Relaxed structures: Fm-3m SrCl2(111) on P-3c1 Mg4Nb2O9(0001)

1 cell of SrCl2(111) on 1 of Mg4Nb2O9(0001), with [01-1] along [11-20]; the film is strained by +4.4% and +4.4% in the plane and −4.7% along its normal. The learned potential PET-MAD placed the film on the substrate, for up to three pairs of terminations. DFT then relaxed up to 6 Å on each side of the interface, with the rest of the substrate held and the rest of the film rigid, and the same atoms of each slab alone.

The interface (10 Cl, 12 Mg, 6 Nb, 27 O and 5 Sr atoms), relaxed in r2SCAN+rVV10:
60
Lattice="5.1378 0 0 -2.5689 4.4495 0 0 0 51.2" pbc="T T F"
Mg -0.002 2.964 6.729
O 1.679 0.129 7.077
O 4.184 1.386 7.074
O 1.841 2.925 7.078
Nb 2.567 4.447 7.892
Mg 2.568 1.481 8.463
O 0.744 1.305 9.39
O -1.814 3.15 9.394
O 1.064 4.442 9.392
Mg -0.001 2.966 10.257
Nb 0 0 10.9
O -0.747 1.55 11.712
O 1.6 3.028 11.712
O -0.853 4.321 11.712
Mg 2.569 1.483 12.661
Mg 0 2.966 13.117
O 3.422 0.128 14.065
O 0.969 1.422 14.065
O 3.316 2.9 14.065
Nb 0 0 14.865
Mg 2.569 1.483 15.556
O 1.491 0 16.373
O -0.746 1.291 16.373
O 1.823 3.158 16.373
Mg 0 2.966 17.191
Nb 0 0 17.882
O 0.747 1.55 18.681
O -1.6 3.028 18.681
O 0.853 4.321 18.681
Mg 2.569 1.483 19.63
Mg 0 2.966 20.086
O 1.716 0.128 21.035
O 4.169 1.422 21.035
O 1.822 2.9 21.035
Nb 0 0 21.848
Mg 2.569 1.483 22.489
O 3.634 0.013 23.355
O 0.764 1.296 23.356
O 3.309 3.141 23.356
Mg 0 2.967 24.257
Nb 0 0.001 24.858
O -0.693 1.54 25.67
O 1.581 3.081 25.67
O -0.89 4.28 25.671
Mg 2.568 1.484 26.054
Sr -0.001 2.97 28.182
Cl 2.568 1.488 28.344
Cl -0.001 0.005 29.037
Cl 0 2.973 31.097
Sr 0 0.006 31.967
Cl 2.568 1.489 32.863
Cl -0.001 0.006 34.904
Sr 2.568 1.49 35.8
Cl -0.001 2.973 36.695
Cl 2.568 1.489 38.737
Sr 0 2.973 39.633
Cl -0.001 0.006 40.518
Cl -0.001 2.963 42.553
Sr 2.57 4.443 43.43
Cl 2.567 1.485 44.398

The strained slab of Fm-3m SrCl2(111) alone (10 Cl and 5 Sr atoms), relaxed in r2SCAN+rVV10:
15
Lattice="5.1378 0 0 -2.5689 4.4495 0 0 0 30.24" pbc="T T F"
Cl 2.567 1.494 6.522
Sr -0.003 2.976 7.491
Cl -0.003 0.01 8.366
Cl 0.001 2.978 10.403
Sr 0.001 0.011 11.287
Cl 2.57 1.494 12.182
Cl 0 0.011 14.224
Sr 2.57 1.494 15.12
Cl 0.001 2.977 16.015
Cl 2.569 1.494 18.057
Sr 0.001 2.977 18.953
Cl 0 0.011 19.838
Cl 0 2.968 21.873
Sr -2.566 4.448 22.75
Cl 2.568 1.49 23.718
